Relaxed structures: amorphous SiO2/HfO2 with an oxide layer of 75% Dy and 25% Bi

Each slab has the added oxide between SiO2 below and HfO2 above. Learned potentials melted, quenched and relaxed it. DFT then relaxed only its middle, for up to 12 steps.

A slab (Bi2Dy6Hf24O108Si24), relaxed in r2SCAN:
164
Lattice="10.5 0 0 0 10.5 0 0 0 29" pbc="T T F"
O 2.17 0.05 5.133
O 9.89 1.242 5.093
O 4.675 0.869 5.159
O 7.197 1.579 5.336
O 4.207 8.718 5.495
O 5.341 3.475 5.614
Si 0.76 0.581 5.786
Si 3.661 10.243 5.763
Si 5.706 1.906 5.878
O 4.379 6.017 5.873
O 2.787 3.875 5.975
Si 8.631 1.666 6.086
Si 4.265 4.461 6.328
Si 4.683 7.5 6.485
O 0.191 9.733 6.493
O 0.354 4.46 6.644
O 1.183 1.843 6.711
O 8.65 3.185 6.675
O 6.298 7.531 6.747
Si 1.56 3.396 6.923
O 8.454 5.859 7.05
O 8.646 0.603 7.328
Si 9.352 4.511 7.279
O 3.704 10.429 7.388
O 5.608 1.663 7.495
Si 7.62 7.162 7.634
O 8.622 8.437 7.631
Si 9.533 9.768 7.635
O 3.813 7.754 7.841
O 4.452 4.374 7.952
Si 4.726 0.668 8.419
O 2.054 3.38 8.468
O 9.582 4.357 8.875
Si 3.219 4.34 9.027
O 5.607 9.815 9.038
O 10.294 9.952 9.031
O 2.614 5.821 9.09
O 6.915 7.295 9.126
Si 3.135 7.321 9.191
O 4.034 1.329 9.705
O 1.875 8.144 9.684
Si 5.867 8.386 9.788
O 4.463 7.537 10.149
Si 9.919 4.822 10.449
O 3.608 3.984 10.513
O 0.126 6.303 10.59
Si 9.97 10.065 10.605
O 8.376 9.767 10.731
Si 1.109 7.567 11.044
O 10.195 1.056 11.121
O 0.357 3.65 11.051
O 5.981 4.487 11.242
Si 3.614 1.201 11.299
O 8.535 4.905 11.323
O 6.293 8.474 11.368
O 0.26 8.913 11.43
O 2.124 1.74 11.479
Si 0.599 2.223 11.815
Si 4.54 3.956 11.819
Si 7.618 9.202 12.043
O 4.057 10.371 12.04
O 4.583 2.343 12.148
O 2.252 7.228 12.122
Si 7.226 4.789 12.245
Dy 4.45 6.98 12.42
O 8.53 8.102 12.826
O 4.076 4.917 13.008
O 6.769 6.213 13.009
O 7.173 10.275 13.108
O 0.298 2.306 13.372
O 7.182 3.633 13.357
Dy 5.41 0.807 13.679
Si 7.948 7.011 13.903
O 9.093 5.927 14.224
O 4.252 7.569 14.418
Bi 2.637 8.897 14.755
Si 6.956 3.375 14.99
O 3.959 0.146 15.174
O 6.573 1.831 15.151
O 7.441 7.742 15.283
O 3.011 3.411 15.439
Dy 10.411 2.469 15.464
O 8.441 3.659 15.709
O 5.873 4.378 15.673
Dy 3.796 5.482 15.789
Bi 8.895 9.241 15.905
O 1.372 0.87 16.145
O 0.409 4.357 16.218
Hf 9.351 5.586 16.205
O 2.438 7.37 16.178
Hf 3.242 1.738 16.278
O 10.115 7.559 16.347
O 7.513 9.451 17.523
O 7.82 5.809 17.598
O 4.785 2.015 17.708
O 2.387 5.522 17.726
O 4.927 5.832 17.689
O 10.043 9.713 17.802
O 10.229 2.3 17.899
Hf 1.242 7.393 17.913
O 7.453 2.146 17.96
O 2.265 2.318 18.015
Dy 6.379 4.043 17.986
Dy 6.28 7.595 17.958
O 2.082 9.293 17.999
O 4.932 9.414 17.984
O 10.366 5.772 18.173
Hf 1.05 0.544 18.302
Hf 6.278 0.523 18.318
Hf 1.048 4.016 18.335
Hf 3.735 5.736 19.44
Hf 3.701 2.304 19.549
Hf 8.858 2.29 19.464
Hf 8.877 5.895 19.517
O 2.535 7.39 19.512
O 7.777 7.615 19.546
Hf 3.602 9.21 19.464
Hf 8.965 9.289 19.489
O 7.888 4.123 19.621
O 7.761 0.432 19.733
O 2.582 0.537 19.714
O 5.067 3.999 19.821
O 2.54 4.053 19.786
O 10.346 7.686 19.797
O 10.322 0.567 19.948
O 5.028 7.481 19.878
O 5.114 0.646 19.958
O 10.36 3.93 19.959
O 3.945 2.29 21.588
O 9.196 2.284 21.584
O 3.938 5.799 21.592
O 9.19 5.794 21.585
O 3.936 9.297 21.589
O 9.186 9.294 21.583
O 1.223 2.291 21.776
O 6.473 2.292 21.776
O 1.216 5.793 21.783
O 6.465 5.794 21.786
O 1.214 9.294 21.783
O 6.464 9.293 21.785
Hf 0.102 0.543 22.069
Hf 5.352 0.544 22.072
Hf 0.107 4.039 22.067
Hf 5.356 4.041 22.073
Hf 0.101 7.544 22.069
Hf 5.349 7.545 22.077
Hf 2.689 2.291 23.171
Hf 7.94 2.288 23.167
Hf 2.687 5.794 23.174
Hf 7.94 5.791 23.17
Hf 2.685 9.295 23.173
Hf 7.937 9.292 23.169
O 3.98 0.544 23.546
O 9.23 0.538 23.542
O 3.984 4.042 23.542
O 9.235 4.038 23.535
O 3.978 7.549 23.549
O 9.23 7.543 23.54
O 1.538 0.547 23.598
O 6.79 0.545 23.597
O 1.543 4.041 23.597
O 6.795 4.04 23.597
O 1.538 7.544 23.596
O 6.79 7.543 23.6

A slab (Bi2Dy6Hf24O108Si24), relaxed in r2SCAN:
164
Lattice="10.5 0 0 0 10.5 0 0 0 29" pbc="T T F"
O 2.688 8.373 5.033
O 8.114 7.74 5.13
O 5.634 8.903 5.073
O 8.917 5.226 5.365
O 0.233 7.231 5.354
O 9.83 2.774 5.577
O 2.514 5.866 5.703
Si 4.132 8.754 5.735
O 7.098 3.295 5.781
Si 9.237 6.753 5.793
O 1.936 1.716 5.853
Si 1.753 7.309 5.88
Si 7.04 8.724 5.877
O 4.581 2.198 6.043
O 4.945 4.82 6.023
Si 8.638 3.799 6.078
O 7.721 10.191 6.096
O 3.812 10.216 6.343
O 10.269 0.332 6.449
Si 0.407 1.832 6.405
Si 5.612 3.394 6.447
Si 3.354 1.25 6.554
Si 3.883 5.871 6.598
O 4.424 7.41 6.623
Si 8.854 0.055 7.209
O 9.16 6.843 7.416
O 6.888 8.104 7.398
O 1.863 7.658 7.5
O 8.757 3.938 7.705
O 0.353 2.418 7.943
O 3.043 1.366 8.123
O 8.46 1.379 8.059
O 5.71 3.415 8.051
O 3.432 5.638 8.153
Si 8.254 7.881 8.27
O 9.001 9.326 8.253
Si 9.342 2.672 8.536
Si 2.546 6.866 8.778
Si 5.533 3.664 9.64
O 1.328 6.221 9.611
Si 3.133 1.847 9.691
O 7.698 7.35 9.687
O 3.466 7.811 9.692
O 5.962 5.24 9.809
O 3.944 3.249 9.872
O 9.622 2.98 10.095
O 1.65 2.062 10.323
O 3.84 0.685 10.602
Si 6.734 6.398 10.618
O 6.358 2.869 10.74
Si 0.464 2.884 11.034
Si 1.295 5.935 11.191
Si 3.894 7.546 11.241
O 5.477 7.175 11.346
O 1.026 4.36 11.464
O 7.829 5.868 11.708
O 2.755 6.455 11.789
O 0.027 6.771 11.771
Si 4.15 0.001 12.05
O 3.718 8.929 12.029
O 0.003 2.146 12.381
O 5.681 0.204 12.564
Si 9.04 6.579 12.555
Dy 6.329 2.416 12.819
O 8.655 8.141 12.803
O 8.733 0.193 13.003
Bi 10.425 9.31 13.105
O 3.174 0.659 13.188
Si 9.518 1.533 13.539
O 9.432 5.681 13.813
O 8.294 2.524 13.877
O 6.225 4.156 14.122
Dy 6.915 9.409 14.214
Bi 1.324 4.947 14.593
O 6.84 7.241 14.628
Si 3.78 0.779 14.721
O 10.475 0.925 14.684
O 4.889 1.981 14.655
Dy 8.217 4.412 15.038
O 10.248 8.595 15.002
O 4.598 9.912 15.112
O 0.033 3.453 15.385
O 2.635 7.878 15.426
O 2.95 4.075 15.59
O 2.581 1.125 15.746
Hf 4.988 3.752 15.757
O 5.071 5.726 16.049
Si 6.314 6.715 16.031
O 7.565 10.222 16.09
Hf 0.825 1.829 16.371
O 1.007 5.954 16.403
Hf 0.893 7.981 16.402
O 6.955 3.452 16.634
Hf 3.893 8.704 16.663
O 7.597 6.09 16.929
O 5.866 8.045 16.871
Dy 7.887 1.491 17.418
O 2.031 9.414 17.43
O 10.048 0.693 17.625
O 4.322 3.521 17.743
Dy 2.565 4.962 17.767
O 1.429 3.001 17.93
O 9.93 7.679 17.866
O 9.276 3.382 18.048
Dy 7.818 8.514 17.972
O 3.532 7.069 18.062
O 4.385 10.171 18.163
Hf 7.656 4.572 18.463
O 7.377 0.003 18.901
O 6.754 2.831 19.142
O 6.02 5.347 19.283
Hf 2.519 10.136 19.275
O 0.931 5.214 19.377
Hf 0.147 3.198 19.458
O 6.239 8.248 19.527
Hf 4.925 3.358 19.603
Hf 4.744 6.848 19.629
Hf 10.001 10.452 19.634
O 1.205 1.108 19.7
Hf 10.424 6.95 19.692
Hf 5.576 10.155 19.746
O 1.046 8.847 19.792
O 8.881 5.397 19.949
O 4.09 1.475 20.085
O 3.672 5.062 20.098
O 8.984 8.607 20.085
O 9.205 1.706 20.165
O 3.816 8.8 20.22
O 5.001 3.4 21.768
O 10.253 3.392 21.771
O 5.008 6.892 21.768
O 10.256 6.895 21.768
O 5.006 10.39 21.771
O 10.255 10.392 21.77
O 2.476 3.393 21.966
O 7.727 3.394 21.965
O 2.482 6.895 21.96
O 7.731 6.895 21.967
O 2.48 10.394 21.966
O 7.73 10.393 21.962
Hf 3.592 1.644 22.255
Hf 8.844 1.644 22.254
Hf 3.595 5.145 22.252
Hf 8.843 5.144 22.254
Hf 3.599 8.645 22.254
Hf 8.848 8.644 22.255
Hf 1.013 6.893 23.35
Hf 1.007 3.392 23.354
Hf 6.256 3.394 23.352
Hf 6.261 6.893 23.354
Hf 1.011 10.391 23.354
Hf 6.263 10.392 23.352
O 4.967 1.649 23.723
O 10.216 1.644 23.727
O 4.964 5.147 23.729
O 10.216 5.147 23.725
O 4.972 8.643 23.728
O 10.222 8.645 23.728
O 2.156 1.642 23.781
O 7.406 1.642 23.777
O 2.157 5.144 23.775
O 7.405 5.142 23.779
O 2.163 8.642 23.777
O 7.413 8.645 23.78

A slab (Bi2Dy6Hf24O108Si24), relaxed in r2SCAN:
164
Lattice="10.5 0 0 0 10.5 0 0 0 30" pbc="T T F"
O 8.064 9.692 5.455
O 6.904 7.275 5.697
O 8.141 2.042 5.896
O 1.685 6.778 5.966
O 9.667 7.594 5.971
O 1.143 9.414 5.96
O 4.306 6.373 6.093
Si 8.178 8.204 6.16
O 1.596 1.596 6.274
O 2.412 4.269 6.334
Si 8.206 0.493 6.45
Si 0.683 7.931 6.494
O 10.346 3.455 6.649
Si 2.838 5.842 6.62
Si 5.647 7.048 6.749
Si 0.858 0.258 6.842
Si 1.409 3.101 6.907
O 9.749 0.4 6.964
Si 8.802 3.103 6.973
O 8.108 4.556 7.148
O 6.993 0.261 7.545
O 5.395 8.51 7.478
O 7.948 8.412 7.781
O 6.148 6.028 7.897
O 0.767 7.976 8.124
O 2.857 6.079 8.214
Si 6.639 9.309 8.213
O 8.52 2.298 8.37
O 1.36 10.481 8.365
O 1.627 2.932 8.494
Si 7.375 5.182 8.465
Si 0.899 9.18 9.215
O 6.852 3.969 9.399
O 8.457 5.832 9.549
Si 7.806 2.712 9.731
Si 3.275 5.76 9.768
O 6.38 9.261 9.788
O 3.331 4.168 9.927
Si 2.129 3.109 10.013
O 10.016 9.522 9.998
O 4.739 6.245 10.256
O 2.012 8.848 10.35
O 7.173 1.403 10.386
O 2.793 1.768 10.642
O 2.09 6.329 10.749
O 8.715 3.474 10.82
O 0.962 3.668 10.99
Si 8.425 5.093 11.042
Si 6.64 8.911 11.345
Si 1.78 7.718 11.521
Si 9.637 9.169 11.53
O 8.185 8.503 11.563
O 7.008 5.496 11.683
Si 5.512 6.178 11.711
Si 6.568 1.278 11.883
O 5.213 2.112 11.919
Si 3.608 1.879 12.049
O 5.751 7.773 11.999
O 0.223 8.053 12.013
O 9.653 5.239 12.127
O 6.28 10.229 12.203
Si 0.158 3.944 12.367
O 9.638 10.489 12.477
O 3.13 3.263 12.726
O 3.423 0.507 12.864
O 10.115 2.522 12.905
O 4.651 5.594 12.88
O 2.616 7.904 12.87
O 7.633 1.751 12.989
Si 9.168 1.308 13.372
O 1.03 4.423 13.718
Bi 1.931 9.878 13.862
Si 2.488 3.649 14.161
Dy 4.067 6.666 14.607
O 2.35 2.197 14.845
O 9.231 1.041 14.93
O 3.609 9.017 14.932
Bi 5.082 0.444 15.084
O 3.119 4.758 15.128
O 6.251 6.295 15.398
O 6.081 2.435 15.782
O 6.79 9.939 15.936
Dy 0.398 5.467 16.065
O 1.703 7.154 16.142
O 1.526 10.259 16.163
Dy 6.577 4.496 16.437
Dy 7.79 1.377 16.512
Dy 6.89 7.898 16.741
Hf 2.702 8.732 16.768
Dy 2.206 1.741 16.891
O 0.866 3.54 16.946
O 8.645 3.829 16.934
O 9.101 6.799 16.885
O 4.45 7.429 16.914
O 4.069 0.215 16.96
Hf 9.98 3.385 18.371
O 6.193 5.648 18.385
O 6.255 1.369 18.528
O 8.817 1.601 18.498
O 8.541 9.013 18.482
O 0.746 1.496 18.635
O 0.261 5.439 18.587
O 0.671 8.841 18.637
Hf 9.79 7.264 18.682
O 3.347 8.816 18.708
O 5.901 8.763 18.692
O 3.23 5.316 18.791
O 3.419 1.926 18.896
Hf 4.488 6.902 18.918
Hf 4.627 0.179 18.976
Hf 9.854 10.47 19.13
O 8.448 3.755 19.862
O 8.313 6.937 19.997
Hf 7.276 1.875 20.126
Hf 1.79 5.46 20.101
Hf 2.007 1.665 20.233
Hf 7.07 5.22 20.194
Hf 7.203 8.819 20.188
Hf 2.027 8.77 20.267
O 8.419 0.063 20.518
O 1.013 3.534 20.477
O 3.104 7.085 20.518
O 3.174 10.493 20.508
O 0.565 7.111 20.599
O 0.639 0.013 20.704
O 5.89 0.031 20.68
O 6.002 3.509 20.675
O 5.838 6.999 20.659
O 1.804 1.794 22.319
O 7.06 1.791 22.327
O 1.809 5.29 22.318
O 7.06 5.284 22.323
O 1.804 8.787 22.318
O 7.054 8.793 22.325
O 4.53 1.79 22.512
O 9.78 1.794 22.523
O 4.532 5.29 22.52
O 9.781 5.294 22.515
O 4.528 8.793 22.52
O 9.774 8.79 22.51
Hf 0.39 0.04 22.799
Hf 5.645 0.042 22.81
Hf 0.395 3.544 22.804
Hf 5.647 3.539 22.806
Hf 0.394 7.044 22.8
Hf 5.643 7.041 22.806
Hf 3.057 1.79 23.902
Hf 8.308 1.791 23.913
Hf 3.056 5.289 23.906
Hf 8.31 5.29 23.908
Hf 3.054 8.79 23.905
Hf 8.308 8.79 23.907
O 1.758 0.04 24.271
O 4.199 0.045 24.331
O 7.011 0.044 24.286
O 9.453 0.036 24.326
O 1.759 3.546 24.281
O 4.201 3.536 24.326
O 7.011 3.54 24.285
O 9.454 3.546 24.331
O 1.761 7.042 24.275
O 4.202 7.04 24.331
O 7.013 7.04 24.277
O 9.455 7.043 24.328

A slab (Bi2Dy6Hf24O108Si24), relaxed in r2SCAN:
164
Lattice="10.5 0 0 0 10.5 0 0 0 30" pbc="T T F"
O 3.106 8.949 5.477
O 0.48 10.253 5.507
O 5.95 8.423 5.629
O 4.925 0.256 5.958
O 8.492 9.428 6.065
O 8.967 1.576 6.207
Si 4.584 9.181 6.155
Si 1.683 9.349 6.201
O 7.892 6.78 6.304
Si 9.61 0.079 6.385
Si 7.364 8.308 6.473
O 0.907 7.991 6.594
O 6.48 2.259 6.721
O 8.209 4.13 6.897
O 10.202 5.732 7.016
Si 8.014 2.541 7.129
Si 5.309 1.259 7.162
Si 8.597 5.654 7.248
O 3.987 2.076 7.531
O 2.145 10.183 7.513
Si 0.682 6.831 7.672
O 4.511 8.769 7.75
O 10.131 0.107 7.942
O 2.105 6.207 8.044
O 7.072 8.589 8.056
O 5.833 0.377 8.425
Si 1.116 0.447 8.506
O 1.533 2.036 8.491
O 8.243 2.182 8.701
Si 3.064 2.583 8.729
Si 5.747 9.278 8.695
O 3.358 4.165 8.796
O 8.265 6.064 8.797
O 0.012 7.313 9.077
Si 2.675 5.5 9.364
Si 9.146 6.983 9.944
O 3.604 1.72 9.989
O 1.268 10.418 9.979
O 1.331 4.836 10.148
O 5.723 8.721 10.182
Si 8.48 2.063 10.268
O 3.497 6.405 10.403
O 9.769 3.005 10.63
O 8.777 8.455 10.636
O 8.77 0.547 10.713
O 6.979 2.403 10.895
Si 0.635 3.76 11.156
O 9.218 6.071 11.296
O 1.817 8.229 11.268
Si 1.491 9.788 11.428
Si 3.059 1.734 11.494
O 1.781 2.683 11.593
Si 9.079 9.743 11.625
Si 3.045 7.278 11.728
O 5.65 0.119 11.843
Si 5.545 8.992 11.758
Si 6.024 1.701 11.988
O 2.641 0.272 12.103
O 4.12 8.399 12.147
O 0.096 9.857 12.187
O 4.417 2.246 12.277
O 0.244 4.455 12.541
Si 9.601 5.578 12.826
O 6.502 8.251 12.816
O 2.699 6.375 12.981
O 8.29 9.908 13.024
O 6.627 1.927 13.424
O 8.443 4.969 13.756
O 10.318 6.668 13.815
Si 7.27 9.098 14.018
Dy 4.601 1.254 14.479
Hf 1.644 6.385 14.693
O 6.197 10.074 14.772
Dy 7.631 3.151 14.888
O 1.685 4.285 15.06
O 7.983 8.181 15.11
O 10.074 2.449 15.183
O 2.34 1.723 15.415
O 5.328 2.969 15.442
Si 1.112 2.847 15.493
O 1.781 8.146 15.607
Dy 8.705 6.317 15.826
O 7.007 4.984 16.048
O 3.482 5.856 16.073
O 4.286 0.228 16.36
Hf 5.062 4.641 16.533
O 0.451 6.012 16.475
O 7.685 1.762 16.575
Bi 3.655 8.358 17.029
Bi 6.335 0.012 17.147
O 1.025 2.966 17.186
Dy 9.613 1.657 17.38
O 3.524 3.527 17.403
Hf 1.986 4.958 17.383
Hf 3.085 1.551 17.469
Dy 0.418 8.258 17.5
O 9.094 7.121 17.973
O 2.317 9.916 17.977
O 9.614 10.095 18.065
O 2.291 6.974 18.2
O 5.003 1.436 18.409
O 5.365 5.263 18.393
O 5.288 8.906 18.488
O 2.027 1.6 19.27
O 8.814 4.695 19.29
O 8.802 1.681 19.407
O 1.839 4.764 19.384
O 0.662 8.461 19.712
Hf 8.847 6.62 19.896
Hf 2.02 10.034 20.041
Hf 8.98 10.192 19.985
O 7.92 8.495 20.106
Hf 5.359 1.694 20.35
Hf 5.382 4.869 20.265
Hf 1.966 6.827 20.261
O 3.22 8.475 20.425
O 4.05 3.272 20.54
O 6.663 3.257 20.52
Hf 1.969 3.128 20.553
Hf 8.762 3.268 20.568
Dy 5.615 8.663 20.577
O 6.908 0.308 20.78
O 7 6.016 20.84
O 0.204 0.234 20.893
O 3.805 0.445 20.893
O 3.745 5.912 20.908
O 0.096 6.179 20.88
O 0.14 3.335 21.093
O 1.886 1.941 22.498
O 5.387 1.941 22.502
O 8.887 1.942 22.501
O 1.888 7.193 22.507
O 5.387 7.189 22.504
O 8.891 7.193 22.504
O 1.891 4.666 22.696
O 5.389 4.662 22.698
O 8.89 4.666 22.701
O 1.89 9.914 22.699
O 5.391 9.912 22.696
O 8.889 9.914 22.698
Hf 0.139 0.529 22.982
Hf 3.641 0.527 22.981
Hf 7.141 0.529 22.985
Hf 0.14 5.781 22.989
Hf 3.64 5.78 22.987
Hf 7.14 5.778 22.986
Hf 1.89 3.191 24.084
Hf 5.389 3.19 24.087
Hf 8.89 3.191 24.087
Hf 1.889 8.443 24.092
Hf 5.389 8.442 24.088
Hf 8.889 8.442 24.089
O 0.139 1.896 24.454
O 3.639 1.895 24.452
O 7.14 1.895 24.459
O 0.142 4.336 24.511
O 3.639 4.337 24.512
O 7.138 4.336 24.513
O 0.138 7.147 24.463
O 3.641 7.146 24.46
O 7.14 7.146 24.457
O 0.139 9.59 24.511
O 3.641 9.588 24.512
O 7.138 9.587 24.512

A slab (Bi2Dy6Hf24O108Si24), relaxed in r2SCAN:
164
Lattice="10.5 0 0 0 10.5 0 0 0 29" pbc="T T F"
O 5.563 3.87 5.103
O 8.309 4.967 5.117
O 2.836 3.386 5.337
O 0.028 6.51 5.376
O 0.514 9.245 5.492
O 0.252 3.848 5.6
O 1.137 1.319 5.794
Si 7.028 4.199 5.804
Si 9.777 5.136 5.839
O 6.629 0.207 5.997
O 9.182 0.542 6.016
O 7.637 2.713 6.013
Si 4.324 3.213 5.979
O 4.456 1.588 6.107
Si 1.472 2.885 6.073
Si 0.607 7.782 6.206
O 4.326 9.26 6.156
Si 0.201 0.11 6.327
Si 5.103 0.162 6.549
Si 7.81 1.194 6.512
O 2.194 7.564 6.524
O 6.644 5.121 7.1
Si 3.623 8.075 7.095
O 4.559 6.758 7.309
O 4.365 4.037 7.401
O 9.522 5.233 7.426
O 10.154 7.907 7.53
O 1.792 2.909 7.665
Si 5.218 5.362 7.868
O 0.399 10.289 7.949
O 7.838 1.337 8.114
O 5.194 0.178 8.157
O 3.38 8.829 8.521
Si 10.381 8.952 8.762
Si 9.563 4.919 9.014
Si 1.571 3.304 9.21
O 8.702 3.572 9.284
O 0.608 4.59 9.312
Si 4.331 9.888 9.283
Si 7.756 2.272 9.419
O 5.612 5.384 9.423
O 1.051 8.247 9.608
O 6.265 2.865 9.749
O 9.114 9.376 9.674
O 2.969 3.81 9.865
O 0.991 2.123 10.132
O 9.138 6.099 10.075
O 3.595 0.529 10.157
O 5.054 8.943 10.406
O 8.258 1.311 10.638
Si 5.936 4.243 10.567
O 2.389 6.219 10.792
Si 1.541 7.601 10.982
Si 9.005 10.371 10.978
Si 3.021 4.771 11.172
O 0.046 0.136 11.446
O 4.638 4.677 11.533
Si 3.817 0.903 11.718
Si 0.816 1.573 11.666
O 7.083 4.469 11.677
Si 9.441 6.355 11.695
O 2.63 8.557 11.676
Si 4.248 8.633 11.822
O 0.161 7.494 11.863
O 5 1.894 12.098
O 8.139 9.739 12.163
O 2.342 1.304 12.28
O 10.133 5.042 12.306
O 2.321 4.185 12.476
O 8.198 6.846 12.627
O 4.361 10.078 12.581
O 0.036 2.437 12.714
O 4.932 7.519 12.659
Dy 6.486 0.374 13.233
Dy 8.692 3.518 13.151
Dy 6.15 5.917 13.153
O 8.083 1.643 13.847
Bi 3.51 3.07 13.984
Dy 9.154 8.706 14.009
Bi 0.915 5.18 14.216
O 4.468 5.09 14.564
O 7.15 4.576 14.709
O 10.091 6.855 14.704
O 7.347 9.628 14.867
O 9.649 4.362 14.985
O 10 10.427 15.014
O 1.85 3.218 15.21
O 3.419 0.838 15.335
O 6.089 1.311 15.288
Hf 8.362 0.88 15.674
Hf 8.531 5.939 15.716
Dy 1.211 1.102 15.902
O 6.474 6.597 16.013
Hf 5.548 4.779 16.101
Si 4.743 1.238 16.158
O 8.738 7.946 16.336
O 9.771 2.107 16.52
O 4.53 2.87 16.537
Dy 6.554 8.671 17.077
O 5.002 0.174 17.358
O 8.522 5.135 17.524
O 4.282 5.191 17.636
O 0.702 9.967 17.579
O 8.162 10.362 17.563
O 1.937 1.786 17.933
O 1.103 4.405 17.924
Hf 9.603 8.75 17.969
Hf 9.671 3.401 18.065
Hf 3.081 3.486 18.137
O 7.808 2.59 18.445
O 5.119 7.97 18.492
O 10.246 7.086 18.777
O 7.818 7.917 18.784
O 4.285 2.312 19.161
Hf 4.579 0.44 19.333
Hf 1.058 0.524 19.254
Hf 4.46 6.396 19.317
O 2.609 7.117 19.284
Hf 8.181 0.919 19.361
O 10.083 1.943 19.398
Hf 1.166 5.844 19.392
Hf 8.146 6.084 19.38
O 6.351 5.334 19.744
O 9.77 9.933 19.79
O 2.815 10.155 19.847
O 6.433 10.402 19.845
O 2.889 4.585 19.856
O 9.749 4.749 19.872
O 1.097 0.774 21.493
O 4.602 0.772 21.492
O 8.1 0.776 21.493
O 1.106 6.024 21.506
O 4.605 6.024 21.506
O 8.107 6.029 21.512
O 1.101 3.498 21.697
O 4.604 3.497 21.694
O 8.103 3.501 21.701
O 1.105 8.745 21.689
O 4.603 8.743 21.69
O 8.104 8.747 21.698
Hf 2.853 4.613 21.986
Hf 6.353 4.615 21.991
Hf 9.854 4.615 21.994
Hf 2.854 9.861 21.972
Hf 6.353 9.86 21.976
Hf 9.855 9.863 21.974
Hf 1.1 2.023 23.081
Hf 4.601 2.023 23.079
Hf 8.1 2.023 23.082
Hf 1.107 7.278 23.088
Hf 4.604 7.276 23.089
Hf 8.106 7.28 23.094
O 2.852 0.73 23.444
O 6.35 0.728 23.449
O 9.849 0.728 23.449
O 2.851 3.17 23.51
O 6.35 3.17 23.513
O 9.851 3.169 23.515
O 2.857 5.981 23.461
O 6.354 5.981 23.466
O 9.861 5.982 23.469
O 2.855 8.426 23.509
O 6.352 8.424 23.51
O 9.858 8.426 23.508

A slab (Bi2Dy6Hf24O108Si24), relaxed in r2SCAN:
164
Lattice="10.5 0 0 0 10.5 0 0 0 29" pbc="T T F"
O 8.124 0.929 5.076
O 7.974 6.078 5.22
O 0.269 1.223 5.348
O 9.106 3.44 5.276
O 7.489 8.835 5.293
O 5.513 0.102 5.389
Si 9.298 1.867 5.714
Si 7.098 10.354 5.738
O 2.879 0.58 5.888
O 4.642 2.486 5.981
Si 8.251 4.642 5.998
O 5.643 7.14 6.013
Si 7.268 7.373 5.973
O 6.774 4.021 6.198
O 4.247 4.987 6.235
O 1.047 9.253 6.152
Si 1.318 0.357 6.268
Si 4.408 0.924 6.272
O 2.831 7.26 6.332
Si 5.257 3.793 6.667
Si 4.265 6.544 6.655
Si 1.547 7.996 7.059
O 7.22 0.104 7.349
O 9.171 1.807 7.334
O 0.276 7.023 7.341
O 9.016 5.047 7.388
O 8.074 7.434 7.407
O 1.049 0.831 7.805
O 4.71 0.629 7.862
Si 9.333 6.546 7.961
O 5.75 8.758 8.166
O 5.366 3.629 8.28
O 4.401 6.579 8.277
Si 6.03 10.327 8.403
Si 10.263 1.562 8.486
O 2.059 8.61 8.466
O 2.837 3.448 8.839
O 0.246 2.989 9.103
Si 5.15 7.687 9.212
Si 4.377 3.599 9.547
O 9.477 6.469 9.537
O 9.484 0.837 9.704
O 6.282 0.174 9.924
Si 1.617 3.26 9.879
Si 2.465 8.419 10.004
O 6.318 7.046 10.089
O 4.08 8.511 10.141
O 5.098 2.494 10.53
O 4.025 4.884 10.51
O 2.122 6.933 10.517
O 1.366 4.608 10.772
O 1.657 9.521 10.889
O 1.924 2.13 11.026
Si 5.993 1.247 11.097
Si 2.687 5.573 11.182
Si 9.095 1.005 11.268
Dy 9.493 5.349 11.293
O 7.375 5.019 11.478
Si 6.882 6.55 11.527
O 7.571 1.483 11.571
O 9.978 2.237 11.942
O 9.673 10.11 11.92
O 8.293 7.31 11.959
Si 0.751 9.689 12.225
O 5.17 0.589 12.293
Si 1.052 2.065 12.409
O 5.708 6.974 12.569
O 2.868 5.703 12.735
O 1.244 0.56 13.05
O 0.903 8.419 13.171
O 1.358 3.188 13.501
O 9.963 5.732 13.458
Si 4.966 0.233 13.887
Bi 9.179 7.656 13.921
O 4.906 9.062 13.993
Si 5.632 7.578 14.076
Dy 2.622 7.163 14.354
O 3.682 1.009 14.46
O 6.389 0.613 14.571
Bi 3.272 3.502 14.592
O 7.108 7.34 14.721
O 4.667 6.704 15.012
O 9.458 0.649 15.204
Dy 0.146 4.634 15.284
O 2.154 5.334 15.361
Hf 7.782 1.642 15.469
Dy 1.05 0.448 15.652
O 8.845 3.392 15.826
O 2.04 8.805 15.808
O 6.087 3.225 15.871
Dy 7.269 5.299 15.903
O 1.905 2.647 15.966
O 9.303 6.36 16.042
O 7.574 1.509 17.448
O 6.891 6.664 17.556
O 0.4 9.644 17.573
O 0.382 1.699 17.678
O 3.853 1.731 17.686
O 0.303 4.245 17.706
O 3.941 4.202 17.701
Dy 9.187 8.029 17.684
Hf 2.211 8.444 17.744
Hf 5.583 2.89 17.808
O 7.267 9.264 17.79
O 4.05 9.525 17.757
O 7.421 4.14 17.897
Hf 2.166 2.92 17.982
Hf 9.172 2.915 18.037
O 3.68 7.026 18.109
Hf 5.551 8.137 18.22
O 0.863 7.041 18.26
Hf 7.451 0.191 19.215
Hf 3.931 0.387 19.245
Hf 0.351 0.303 19.26
O 5.764 1.415 19.289
Hf 4.004 5.446 19.281
Hf 0.241 5.501 19.292
Hf 7.306 5.568 19.315
O 9.015 6.622 19.303
O 2.129 1.528 19.494
O 9.098 1.464 19.47
O 2.138 4.456 19.644
O 2.136 9.451 19.639
O 5.602 4.149 19.679
O 9.162 4.13 19.746
O 5.637 6.729 19.712
O 9.189 9.44 19.697
O 5.636 9.434 19.788
O 0.388 0.084 21.393
O 3.888 0.091 21.389
O 7.388 0.091 21.392
O 0.391 5.334 21.397
O 3.888 5.342 21.394
O 7.387 5.343 21.397
O 0.39 2.808 21.587
O 3.889 2.816 21.59
O 7.392 2.817 21.585
O 0.388 8.058 21.578
O 3.889 8.065 21.592
O 7.387 8.065 21.59
Hf 2.138 3.929 21.879
Hf 5.64 3.933 21.875
Hf 9.142 3.931 21.878
Hf 2.137 9.178 21.871
Hf 5.638 9.181 21.877
Hf 9.139 9.18 21.872
Hf 0.388 1.34 22.978
Hf 3.887 1.343 22.975
Hf 7.389 1.347 22.974
Hf 0.388 6.595 22.976
Hf 3.888 6.593 22.981
Hf 7.388 6.596 22.981
O 2.137 0.048 23.343
O 5.635 0.053 23.346
O 9.137 0.05 23.345
O 5.636 5.302 23.349
O 9.139 5.303 23.35
O 2.136 2.49 23.407
O 5.641 2.493 23.399
O 9.139 2.492 23.404
O 2.141 5.301 23.351
O 2.133 7.743 23.402
O 5.639 7.744 23.409
O 9.142 7.745 23.401
